Relaxed structures: Hf3Ba on amorphous SiO2

The learned potential PET-MAD made the oxide and the electrode by melting and quenching. DFT then relaxed the atoms toward forces of 0.1 eV/Å.

A periodic stack of oxide and electrode (Ba9Hf28O68Si34), relaxed in r2SCAN:
139
Lattice="10.5 0 0 0 10.5 0 0 0 25.8694" pbc="T T T"
O 1.633 5.869 0.116
O 3.615 7.869 0.131
O 8.181 3.458 0.166
Si 2.034 7.451 0.163
O 6.208 8.104 0.354
O 8.618 9.248 0.461
Si 4.789 8.878 0.633
Si 2.567 2.714 0.695
O 6.279 1.74 0.994
Si 7.584 8.252 1.203
Si 7.655 2.514 1.397
O 1.415 8.283 1.413
O 1.908 1.504 1.535
O 8.357 6.837 1.534
O 3.091 3.849 1.72
O 8.742 1.387 1.887
O 4.651 9.196 2.218
O 7.244 3.488 2.636
O 7.124 8.718 2.692
O 10.219 9.657 2.802
Si 1.214 8.954 2.886
Si 9.49 0.602 3.123
Si 1.767 1.301 3.139
Si 8.506 6.442 3.089
Si 3.267 3.857 3.321
Si 5.661 8.841 3.447
O 2.147 10.226 3.372
O 0.234 1.542 3.608
O 9.526 5.208 3.562
O 4.822 3.971 3.714
O 7.095 6.131 3.843
O 2.705 2.41 3.88
Si 6.287 3.32 3.942
O 2.451 5.135 3.866
O 1.644 7.752 3.909
O 9.298 7.471 4.153
O 4.965 7.63 4.232
O 6.172 1.778 4.313
O 8.463 0.41 4.352
O 5.952 9.901 4.616
Si 2.103 6.441 4.762
Si 9.789 6.102 4.947
Si 6.99 0.583 5.066
O 6.889 4.006 5.285
Si 7.068 5.607 5.399
O 0.738 6.028 5.607
O 3.278 6.635 5.833
Si 4.744 7.538 5.922
O 8.594 5.804 6.04
O 5.88 6.25 6.263
O 7.145 0.642 6.635
Ba 4.006 0.118 7.054
Ba 9.845 10.281 7.35
Ba 3.828 4.451 7.68
Ba 9.77 5.333 8.601
Ba 7.134 1.974 9.047
Hf 2.024 7.331 9.607
Ba 5.69 7.749 9.621
Hf 1.135 2.289 9.73
Hf 3.937 2.092 10.408
Hf 10.308 8.581 10.52
Hf 2.365 10.092 10.463
Hf 2.398 4.717 10.825
Hf 9.683 0.781 11.359
Hf 7.912 6.031 11.835
Hf 5.225 4.432 11.974
Hf 9.918 3.494 12.068
Hf 7.964 9.063 12.245
Hf 4.931 10.363 12.315
Hf 0.263 6.321 12.425
Hf 7.103 2.038 12.481
Hf 2.849 7.698 12.484
Hf 2.018 1.73 12.633
Hf 5.8 7.344 13.352
Hf 0.331 9.288 13.466
Hf 2.665 4.696 13.732
Hf 4.655 2.23 14.247
Hf 7.088 4.535 14.214
Hf 9.527 1.456 14.267
Hf 8.542 7.26 14.566
Hf 3.114 10.016 14.612
Hf 6.76 10.286 14.578
Hf 10.262 4.444 14.786
Hf 1.41 7.123 14.976
Hf 1.85 2.315 15.462
Ba 4.592 5.966 16.572
Ba 7.639 2.509 17.208
Ba 10.416 9.543 17.166
O 4.469 4.6 19.618
O 3.055 9.748 19.559
O 3.138 2.093 19.682
O 7.681 0.424 19.799
O 4.714 7.348 19.752
O 5.659 2.293 20.117
O 9.774 9.184 20.067
Si 4.276 8.874 20.24
Si 4.242 3.116 20.324
O 5.412 10.056 20.26
Si 2.743 0.668 20.359
O 1.136 0.629 20.584
Si 6.297 0.88 20.582
Si 4.703 5.92 20.608
Si 8.408 9.825 20.774
Si 0.193 9.994 21.215
O 6.038 5.545 21.515
O 7.354 8.805 21.469
O 3.435 5.933 21.629
O 3.543 0.645 21.806
O 3.81 8.599 21.779
O 9.34 0.123 21.89
O 3.777 3.411 21.865
O 6.865 1.125 22.084
O 0.941 9.04 22.264
Si 3.439 4.751 22.759
Si 3.918 9.873 22.782
Si 6.723 8.682 22.995
Si 6.112 5.696 23.177
O 6.03 7.291 23.332
O 5.488 9.754 23.263
O 8.275 2.942 23.436
Si 7.295 1.658 23.555
O 2.042 4.773 23.56
O 4.734 5.012 23.731
Si 1.242 9.262 23.85
O 8.076 8.764 23.877
O 2.74 9.93 23.913
O 7.404 5.211 24.037
O 5.881 1.921 24.296
O 10.461 10.012 24.524
O 8.094 0.69 24.579
Si 8.501 4.105 24.56
O 10.014 4.737 24.569
O 1.364 7.87 24.617
Si 8.87 9.808 24.825
Si 1.121 4.728 24.916
O 1.427 3.298 25.598
Si 5.224 1.401 25.685
O 3.837 2.209 25.732
O 4.846 10.325 25.775

A periodic stack of oxide and electrode (Ba9Hf28O68Si34), relaxed in r2SCAN:
139
Lattice="10.5 0 0 0 10.5 0 0 0 26.4469" pbc="T T T"
O 3.887 10.476 0.458
O 1.563 5.668 0.629
O 3.014 3.483 1.099
O 5.665 8.648 1.218
Si 7.074 7.877 1.3
O 8.268 8.956 1.468
O 10.399 7.511 1.624
Si 4.573 9.733 1.702
Si 0.803 6.214 1.959
Si 9.649 8.792 2.303
O 0.007 10.164 2.27
O 3.358 8.873 2.353
O 2.104 1.318 2.472
O 6.999 6.775 2.522
O 5.316 0.326 2.624
Si 2.888 2.759 2.573
O 10.426 4.978 2.572
Si 0.674 0.86 3.137
O 1.87 6.739 3.064
O 10.309 2.264 3.162
O 4.455 6.59 3.202
O 4.298 2.554 3.336
Si 3.187 7.607 3.339
O 1.969 3.692 3.542
Si 0.341 3.758 3.571
Si 5.921 7.024 3.708
O 9.213 8.49 3.81
Si 5.12 1.266 3.936
O 6.008 8.641 4.083
O 0.868 0.296 4.648
O 6.486 1.725 4.674
O 3.169 8.251 4.817
O 4.138 0.399 4.939
O 10.376 4.104 5.077
O 9.043 6.372 5.256
O 6.128 6.646 5.324
Si 9.188 7.984 5.334
O 7.847 3.898 5.689
Si 6.296 8.299 5.68
Si 3.67 9.528 5.674
Si 9.154 4.868 5.891
O 0.039 8.591 5.996
Si 7.14 2.411 6.081
O 7.832 8.588 6.058
Si 0.782 10.047 6.111
O 5.055 9.022 6.491
O 2.369 9.891 6.579
O 8.206 1.433 6.813
O 5.892 2.719 7.029
O 0.04 0.484 7.169
O 9.609 5.03 7.404
Ba 1.079 2.957 7.511
Ba 5.929 5.045 7.962
Si 9.051 0.578 8.209
Ba 5.378 0.659 8.493
Hf 9.861 6.369 9.056
Hf 0.909 8.871 9.972
Hf 8.457 9.142 10.038
Hf 2.254 5.769 10.067
Hf 10.482 4.054 10.615
Hf 5.742 7.653 10.597
Hf 2.901 2.933 10.888
Hf 10.106 1.094 11.037
Hf 7.847 5.661 11.294
Hf 7.261 2.739 11.382
Hf 2.839 0.195 11.488
Hf 4.935 4.977 11.618
Hf 6.025 10.106 11.881
Hf 0.071 6.703 12.013
Hf 3.025 7.794 12.037
Hf 1.9 4.781 12.923
Hf 8.188 8.382 12.925
Hf 0.701 9.459 12.977
Hf 4.853 1.958 13.244
Hf 9.579 3.477 13.194
Hf 1.677 1.904 13.437
Hf 8.108 0.933 13.469
Hf 5.465 7.153 13.715
Hf 6.842 4.265 13.828
Hf 3.33 10.001 14.352
Hf 4.186 4.653 14.716
Hf 2.506 7.153 14.802
Hf 6.276 9.719 14.792
Ba 9.305 6.31 15.585
Ba 10.218 10.24 16.399
Ba 1.529 3.433 16.747
Ba 5.918 2.045 16.816
Ba 5.102 7.068 17.394
O 0.799 1.283 18.17
Si 1.038 1.378 19.716
Si 10.32 4.146 19.787
O 2.614 1.723 20.042
O 8.583 4.015 20.166
O 5.1 0.58 20.415
O 0.166 2.575 20.447
O 6.08 5.423 20.537
O 0.564 0.026 20.552
O 0.218 7.784 20.707
Si 3.964 1.744 20.874
O 4.629 3.213 20.899
Si 7.633 5.023 21
O 0.267 5.111 21.155
O 8.488 6.349 21.344
Si 0.462 9.208 21.463
Si 10.117 6.514 21.57
Si 5.406 4.397 21.673
Ba 8.605 1.657 21.767
Si 5.01 10.419 21.93
O 6.956 4.013 22.2
O 4.395 8.943 22.177
O 3.877 1.062 22.378
O 1.756 9.089 22.432
O 9.578 9.401 22.379
O 6.41 0.123 22.778
O 4.452 4.951 22.836
O 10.28 7.023 23.143
Si 3.115 8.637 23.175
O 3.085 7.069 23.573
Si 9.378 8.302 23.62
O 7.902 7.674 23.82
O 0.002 1.383 23.977
Si 4.086 5.904 24.108
Si 6.479 0.131 24.439
O 5.483 6.619 24.537
O 3.353 9.502 24.516
O 7.989 0.708 24.771
O 5.183 0.974 24.922
Si 6.706 7.597 24.911
O 9.787 9.265 24.893
Si 9.596 0.391 25.027
O 6.237 9.15 25.013
O 2.493 1.355 25.182
Si 0.984 1.9 25.275
O 3.388 5.018 25.293
Si 3.725 0.331 25.36
O 1.176 3.475 25.618
O 10.438 1.057 26.28
O 7.28 7.107 26.339
Si 2.314 4.407 26.378

A periodic stack of oxide and electrode (Ba9Hf28O68Si34), relaxed in r2SCAN:
139
Lattice="10.5 0 0 0 10.5 0 0 0 26.0179" pbc="T T T"
Si 1.706 9.716 0.032
O 1.449 5.752 0.298
Si 0.35 6.969 0.318
O 1.183 8.312 0.603
O 3.905 4.765 0.979
O 6.15 8.392 1.03
Si 3.92 3.105 1.111
O 1.832 0.259 1.253
Si 1.299 1.782 1.382
O 9.679 6.873 1.446
O 2.53 2.724 1.813
O 5.132 2.528 2.033
O 6.659 0.273 2.355
Si 6.517 9.134 2.431
O 0.124 1.902 2.473
Si 9.188 7.318 2.926
O 7.924 8.39 2.924
Si 5.856 1.506 3.102
O 5.211 8.863 3.38
Ba 5.686 5.306 3.633
O 8.591 5.942 3.633
O 10.499 7.764 3.77
O 6.826 2.578 3.866
Si 0.065 2.317 4.042
O 10.396 3.944 4.102
O 4.926 0.798 4.221
O 1.928 5.915 4.197
O 2.672 10.008 4.19
Si 4.259 9.798 4.411
O 9.17 1.776 4.701
O 1.355 1.774 4.825
O 3.902 4.053 4.787
Si 9.391 5.022 4.76
Si 0.925 6.995 4.899
Si 7.833 2.553 5.172
Si 2.998 5.271 5.307
Si 1.642 0.174 5.377
O 4.122 6.521 5.447
O 8.176 4.154 5.451
O 0.23 9.985 5.469
O 10.23 6.083 5.67
O 4.439 9.05 5.834
O 1.874 7.802 5.942
O 7.214 1.774 6.404
Si 3.56 7.742 6.485
O 2.492 0.383 6.723
O 2.292 5.034 6.723
Ba 8.713 9.809 6.773
Ba 3.269 2.705 7.086
Si 6.498 1.745 8.064
Ba 1.249 6.487 8.677
Ba 3.849 9.945 8.839
Ba 5.823 6.029 9.193
Ba 9.25 3.242 9.312
Hf 7.511 0.278 10.197
Hf 5.567 2.291 10.368
Hf 8.604 7.919 10.421
Hf 10.367 10.063 10.463
Hf 3.021 2.392 12.122
Hf 8.542 5.226 12.189
Hf 5.232 10.328 12.232
Hf 1.47 5.005 12.324
Hf 5.28 4.608 12.532
Hf 3.607 7.393 12.454
Hf 0.183 7.68 12.527
Hf 10.38 2.018 12.571
Hf 6.607 7.658 12.571
Hf 1.92 10.16 12.561
Hf 7.49 2.301 12.662
Hf 8.716 9.918 12.961
Hf 5.043 1.881 14.333
Hf 3.131 4.118 14.583
Hf 10.232 4.287 14.601
Hf 8.585 7.057 14.651
Hf 3.648 9.376 14.73
Hf 1.739 1.529 14.806
Hf 7.217 4.243 14.756
Hf 1.885 6.762 14.752
Hf 6.565 9.577 14.933
Hf 5.192 6.593 14.972
Hf 0.349 9.392 15.053
Hf 9.022 1.552 15.351
Ba 4.421 2.114 17.808
Ba 8.111 4.837 18.031
Si 9.642 1.226 18.35
O 10.338 2.79 18.826
O 6.524 3.033 19.03
O 0.202 0.06 19.055
O 0.473 7.806 19.444
O 8.444 1.221 19.581
O 1.043 5.087 19.63
O 5.833 0.618 19.829
Si 7.005 1.836 19.955
Si 0.333 3.654 20.063
Si 0.32 9.332 20.081
Si 1.073 6.573 20.325
O 2.572 7.02 20.792
O 4.252 9.123 20.778
O 9.564 4.165 21.022
O 9.47 9.263 20.962
O 1.308 2.785 21.053
O 1.636 9.45 21.088
Si 5.495 10.106 21.068
Si 2.906 8.484 21.433
O 6.829 9.243 21.383
O 6.942 2.243 21.567
O 0.141 6.445 21.676
Si 8.311 9.256 22.039
O 5.088 0.577 22.322
Si 9.995 5.096 22.306
Si 1.202 2.811 22.672
Si 5.948 1.89 22.785
O 8.446 0.034 23.013
O 8.437 7.955 22.973
O 3.173 8.263 23.032
O 0.666 4.288 23.094
O 5.035 3.164 23.212
O 0.162 1.756 23.3
O 2.606 2.425 23.348
O 8.79 5.444 23.331
Si 8.693 6.871 24.112
O 6.651 1.483 24.189
Si 3.742 3.197 24.175
Si 7.88 0.491 24.45
O 3.19 4.679 24.498
Si 3.805 8.321 24.514
O 5.406 8.521 24.455
Si 0.045 1.289 24.836
O 10.095 7.058 24.908
O 0.64 10.287 24.973
O 7.463 7.016 25.177
O 8.996 1.31 25.26
O 3.141 9.542 25.336
O 7.555 9.69 25.344
O 3.594 7.002 25.443
Si 6.632 8.383 25.495
O 4.045 2.507 25.625
Si 3 5.567 25.837
O 0.802 2.242 25.916

A periodic stack of oxide and electrode (Ba9Hf28O68Si34), relaxed in r2SCAN:
139
Lattice="10.5 0 0 0 10.5 0 0 0 25.278" pbc="T T T"
Si 1.325 2.697 0.216
O 3.47 9.167 0.226
Si 7.336 4.652 0.567
O 6.029 5.576 0.672
O 0.005 3.36 0.896
O 8.014 9.197 0.932
O 8.705 5.355 1.052
Si 4.515 5.9 1.085
O 2.587 2.78 1.199
O 7.17 3.331 1.49
O 0.746 5.784 1.597
Si 10.044 4.701 1.669
O 4.484 7.343 1.801
Si 3.449 8.585 1.763
O 3.995 4.79 2.115
O 1.979 8.039 2.149
O 4.931 2.319 2.29
Si 8.881 9.15 2.29
Si 3.602 3.246 2.355
O 9.858 7.87 2.392
O 9.791 10.486 2.393
Si 0.762 7.09 2.57
Si 6.405 2.758 2.788
O 3.897 9.692 2.839
O 9.772 4.444 3.259
O 7.3 1.578 3.459
O 0.76 1.925 3.452
O 7.861 9.156 3.556
Si 0.02 0.516 3.727
O 2.973 3.185 3.837
O 6.205 3.877 3.972
O 7.283 6.601 4.026
O 0.838 6.425 4.072
Si 4.307 9.729 4.415
O 1.009 9.941 4.359
Si 7.022 8.168 4.497
Si 1.683 2.607 4.612
Si 0.01 5.099 4.551
O 5.508 8.64 4.642
O 4.829 0.716 4.788
O 9.425 0.801 4.899
Si 7.975 1.426 4.94
O 0.9 3.925 5.249
Si 6.577 3.714 5.54
Si 7.861 6.226 5.528
O 3.148 9.393 5.463
O 8.025 2.934 5.598
O 9.36 5.605 5.609
O 2.036 1.499 5.738
Si 1.722 10.175 5.901
O 7.071 0.573 5.979
O 7.691 7.806 6.011
Si 5.516 1.069 6.231
O 6.854 5.153 6.237
O 5.517 2.75 6.304
O 4.858 0.479 7.523
Ba 3.2 2.339 8.315
Ba 9.28 3.913 8.372
Ba 10.023 9.208 8.466
Ba 5.469 8.827 8.972
Hf 0.832 6.487 10.444
Hf 3.611 5.904 10.866
Hf 2.591 8.981 11.072
Hf 6.131 4.216 11.17
Hf 1.538 3.754 11.302
Hf 8.398 6.223 11.355
Hf 0.555 0.819 11.651
Hf 9.109 3.203 11.94
Hf 3.528 1.596 11.954
Hf 7.96 10.032 12.15
Hf 0.023 8.336 12.491
Hf 5.592 6.765 12.849
Hf 5.016 9.616 12.861
Hf 6.429 2.067 13.217
Hf 4.048 4.113 13.376
Hf 0.09 5.427 13.373
Hf 2.715 7.012 13.427
Hf 7.534 4.77 13.775
Hf 1.358 2.549 13.922
Hf 2.188 9.861 13.925
Hf 8.164 7.802 14.081
Hf 9.864 10.423 14.347
Hf 4.078 1.252 14.898
Hf 8.863 2.409 14.963
Hf 6.91 10.394 15.03
Hf 0.575 7.745 15.362
Hf 4.533 8.618 15.577
Hf 6.314 2.751 16.245
Ba 3.083 4.662 16.884
Si 5.2 0.335 17.143
Ba 8.975 5.259 17.419
O 6.388 4.332 17.675
Ba 1.911 0.09 17.868
Ba 8.162 10.051 18.1
O 1.231 4.109 18.791
Si 5.983 4.581 19.219
O 4.431 4.807 19.442
O 9.33 3.698 19.783
O 6.813 5.952 19.776
O 0.494 1.645 19.947
Si 0.443 3.275 19.88
O 6.692 3.32 20.044
O 0.049 9.726 20.007
Ba 2.504 6.111 20.189
O 8.682 7.664 20.304
O 8.55 1.289 20.451
Si 8.137 2.864 20.557
Si 10.024 0.627 20.986
Si 7.425 6.83 20.975
Si 9.809 8.62 20.999
O 0.972 3.78 21.36
O 6.454 7.978 21.641
O 9.186 9.825 21.87
O 0.224 7.664 21.981
O 8.269 3.227 22.124
O 7.914 5.879 22.183
O 0.216 1.186 22.423
O 2.122 5.444 22.775
Si 0.973 4.268 22.877
O 4.691 9.719 22.942
Si 8.429 4.569 22.983
Si 6.078 8.794 22.989
O 3.06 7.738 23.233
O 10.006 4.791 23.314
Si 0.223 8.054 23.593
O 0.948 9.49 23.731
O 7.181 9.701 23.682
Si 0.262 0.454 23.878
Si 2.453 6.45 23.995
O 1.607 3.434 24.083
Si 4.053 8.709 24.069
O 5.454 7.829 24.18
O 9.223 8.13 24.177
O 7.542 4.308 24.291
O 1.01 6.97 24.5
O 9.31 0.293 24.569
Si 8.418 9.464 24.661
O 1.129 1.18 25.029
O 3.454 5.896 25.111

A periodic stack of oxide and electrode (Ba9Hf28O68Si34), relaxed in r2SCAN:
139
Lattice="10.5 0 0 0 10.5 0 0 0 25.713" pbc="T T T"
O 1.391 1.313 0.137
Si 0.86 5.595 0.091
Si 0.458 2.655 0.262
O 4.635 7.951 0.466
O 7.189 9.725 0.539
O 0.966 9.219 0.612
O 1.094 4.087 0.67
Si 5.635 4.827 1.067
O 6.915 5.878 1.253
O 0.652 6.615 1.345
O 9.805 2.39 1.386
O 4.268 5.606 1.566
Si 4.235 7.254 1.835
Si 1.193 8.089 1.756
Si 7.565 9.777 2.123
O 2.735 7.737 2.22
O 9.112 10.264 2.23
O 6.201 3.882 2.311
O 8.897 4.495 2.618
Si 7.391 5.012 2.578
Si 9.656 3.086 2.835
O 7.537 8.285 2.784
O 6.546 0.191 3.024
O 0.453 8.592 3.103
O 0.947 0.679 3.239
O 5.104 7.485 3.197
O 0.683 3.35 3.391
Si 10.259 10.043 3.357
Si 6.64 7.455 3.839
O 7.116 5.886 3.897
O 8.974 2.212 3.979
Ba 2.665 5.15 4.062
Si 1.204 1.98 4.189
O 2.721 2.429 4.411
Si 6.173 0.635 4.573
O 5.189 1.92 4.684
O 9.577 10.164 4.813
O 7.47 1.127 5.371
Si 9.161 1.174 5.395
O 6.883 7.89 5.358
O 5.476 9.96 5.438
O 0.344 1.785 5.53
Si 3.926 2.512 5.565
O 4.228 4.098 5.748
Si 6.104 8.818 6.544
Ba 6.935 3.566 6.69
O 3.489 1.732 6.87
O 9.109 1.239 7.065
O 7.365 9.657 7.376
Ba 0.968 2.016 8.148
Ba 9.255 7.777 8.094
Si 7.989 0.585 8.27
Ba 3.984 6.218 8.395
Ba 4.631 0.148 8.514
Hf 7.185 2.38 10.162
Hf 9.385 4.443 10.539
Hf 6.784 5.511 10.532
Hf 1.403 8.89 10.907
Hf 9.23 0.176 10.988
Hf 1.457 5.761 11.341
Hf 3.112 0.913 11.382
Hf 9.329 7.324 11.521
Hf 4.399 3.569 11.624
Hf 6.575 8.621 11.749
Hf 0.901 2.754 11.886
Hf 4.507 6.418 12.323
Hf 6.075 1.025 12.497
Hf 7.337 3.79 12.897
Hf 3.519 9.212 13.027
Hf 0.885 0.11 13.231
Hf 10.009 5.031 13.469
Hf 1.067 7.592 13.634
Hf 9.044 1.757 13.692
Hf 8.728 9.286 13.661
Hf 2.533 4.877 13.961
Hf 3.605 1.739 14.096
Hf 7.292 6.66 14.068
Hf 5.171 4.42 14.6
Hf 6.017 9.472 14.598
Hf 4.327 7.233 15.144
Hf 6.595 1.865 15.304
Hf 7.966 4.246 16.015
Ba 0.174 0.618 16.816
Ba 7.81 7.802 17.733
Si 0.037 3.964 17.979
Ba 4.723 4.114 18.061
O 7.389 4.877 18.136
O 0.871 5.406 18.398
O 1.147 2.647 18.469
O 9.45 3.699 19.238
O 1.901 0.229 19.484
Si 7.983 4.291 19.541
O 1.878 7.773 19.575
Si 1.394 6.176 19.736
Si 1.146 1.722 19.846
O 8.767 7.601 19.923
Si 9.448 10.179 19.93
O 6.791 3.278 20.125
O 10.168 1.241 20.226
O 2.698 5.204 20.202
Si 1.631 9.272 20.3
O 8.171 5.268 20.816
O 0.12 9.318 20.822
O 0.263 6.068 20.877
O 1.907 2.685 20.966
Si 9.185 6.546 21.008
O 8.129 10.226 20.977
O 4.402 3.333 21.091
Si 2.886 3.956 21.262
Si 5.955 2.935 21.486
O 2.633 9.409 21.584
O 6.241 1.378 21.865
Si 7.629 0.567 22.225
O 9.047 6.927 22.588
O 8.776 1.653 22.667
O 2.703 4.67 22.728
O 6.309 3.8 22.8
O 2.004 7.34 22.988
Si 2.379 8.934 23.097
Si 2.805 6.048 23.575
O 7.458 10.225 23.62
O 4.346 6.5 23.838
O 1.293 9.875 23.86
O 3.744 9.052 23.975
Si 8.861 6.528 24.116
Si 9.06 1.863 24.23
O 6.254 8.155 24.235
Si 6.902 3.999 24.279
O 7.713 5.391 24.3
O 10.297 2.876 24.511
Si 4.731 7.911 24.549
O 7.742 2.684 24.792
O 10.164 5.818 24.78
Si 7.465 9.08 24.768
O 8.657 7.97 24.887
O 9.639 0.456 24.958
O 2.263 5.881 25.085
O 5.631 4.156 25.333
Si 0.69 10.44 25.252

A periodic stack of oxide and electrode (Ba9Hf28O68Si34), relaxed in r2SCAN:
139
Lattice="10.5 0 0 0 10.5 0 0 0 24.7364" pbc="T T T"
O 5.402 9.869 0.211
Si 4.087 0.341 0.259
Si 6.49 5.374 0.387
Si 3.638 6.375 0.466
O 8.889 3.284 0.584
O 2.818 9.918 0.642
O 7.942 10.433 0.584
O 2.74 5.046 0.78
O 5.149 6.08 0.895
Si 0.098 7.642 0.943
O 8.981 7.709 0.989
O 4.159 1.503 1.356
O 0.512 6.154 1.413
O 3.129 7.466 1.55
O 0.686 3.533 1.654
O 7.518 5.515 1.669
Si 1.491 4.937 1.829
Si 2.475 8.897 1.828
O 0.849 8.728 1.927
Si 8.163 0.638 2.022
Si 9.678 3.034 1.989
Si 8.13 6.948 2.144
O 9.643 1.356 2.187
O 7.165 1.894 2.247
O 6.831 7.828 2.615
Si 4.124 2.249 2.742
O 5.156 3.566 2.696
O 2.991 9.531 3.217
O 2.657 2.452 3.312
O 7.912 10.128 3.28
Si 6.298 2.577 3.408
O 9.14 3.685 3.362
O 1.981 4.948 3.39
O 9.195 6.987 3.373
Si 6.914 8.932 3.811
O 5.113 1.507 3.854
O 5.448 9.382 4.245
Ba 0.925 0.553 4.334
Si 2.234 3.668 4.427
Si 3.84 9.21 4.635
O 6.995 3.164 4.699
O 7.881 5.503 4.857
Ba 5.138 5.769 4.873
Si 8.712 6.913 4.941
Si 8.526 3.918 4.977
O 3.578 7.727 5.139
O 7.639 8.186 5.077
O 0.999 2.98 5.155
O 3.476 3.924 5.397
O 3.233 10.327 5.615
O 9.917 7.078 5.973
Ba 4.605 1.761 6.715
Ba 2.329 7.997 7.465
Ba 0.65 3.553 7.725
Si 9.292 6.537 7.669
Ba 8.878 9.999 7.798
Hf 7.713 4.44 8.058
Hf 6.757 7.244 8.486
Hf 4.852 5.131 9.074
Hf 5.621 0.071 10.102
Hf 9.925 7.13 10.127
Hf 8.082 2.404 10.467
Hf 4.67 7.715 10.588
Hf 7.261 5.484 10.74
Hf 2.497 9.774 10.869
Hf 2.486 5.748 11.007
Hf 7.725 8.672 11.048
Hf 5.159 2.895 11.119
Hf 10.224 4.436 11.189
Hf 10.236 0.208 11.271
Hf 2.043 2.441 11.575
Hf 7.193 0.767 12.58
Hf 4.373 0.359 12.747
Hf 4.992 5.5 12.711
Hf 0.754 7.924 12.663
Hf 8.776 6.353 13.117
Hf 9.806 2.372 13.198
Hf 7.012 3.599 13.328
Hf 6.168 8.257 13.312
Hf 1.41 4.901 13.51
Hf 3.3 7.659 13.469
Hf 1.596 0.247 13.575
Hf 8.987 9.401 13.682
Hf 3.872 2.965 13.877
Ba 0.294 7.393 16.23
Ba 5.875 0.16 16.292
Ba 5.931 6.091 16.406
O 6.994 1.095 18.141
O 9.242 2.143 19
Si 6.823 8.656 19.077
O 1.531 2.21 19.234
Si 7.66 1.811 19.349
O 6.457 7.019 19.402
O 4.277 2.784 19.563
O 6.898 3.233 19.705
Si 0.026 2.28 19.923
O 1.254 5.909 19.905
Si 2.852 2.366 20.2
O 5.816 9.55 20.207
O 8.097 8.94 20.26
Si 5.487 3.483 20.427
O 5.201 5.069 20.469
O 10.409 3.725 20.699
O 7.582 1.009 20.799
Si 6.211 6.287 20.815
O 3.132 0.991 20.999
O 0.023 1.104 21.02
Si 1.194 4.634 21.005
O 3.112 7.285 21.106
Si 7.132 9.976 21.092
O 2.449 3.623 21.167
Si 1.562 6.917 21.185
O 7.576 5.674 21.466
O 0.71 8.238 21.531
O 5.542 7.262 21.938
O 5.449 2.975 21.985
O 1.253 5.691 22.256
Si 4.059 7.731 22.335
Si 3.086 0.257 22.422
O 3.806 9.315 22.481
Si 0.109 0.803 22.585
O 9.013 7.464 22.669
O 6.986 9.809 22.74
O 7.919 3.02 22.825
Si 8.342 6.031 22.846
Si 10.238 8.462 22.827
O 1.562 0.219 22.923
O 9.7 9.995 22.918
Si 6.387 2.886 23.29
O 9.441 4.917 23.341
O 10.304 2.18 23.41
O 3.819 1.091 23.594
Si 9.21 3.347 23.723
O 3.593 6.964 23.702
O 7.208 6.227 23.976
O 6.332 1.492 24.05
O 0.552 8.035 24.178
Si 6.737 10.453 24.194
O 6.07 3.962 24.47
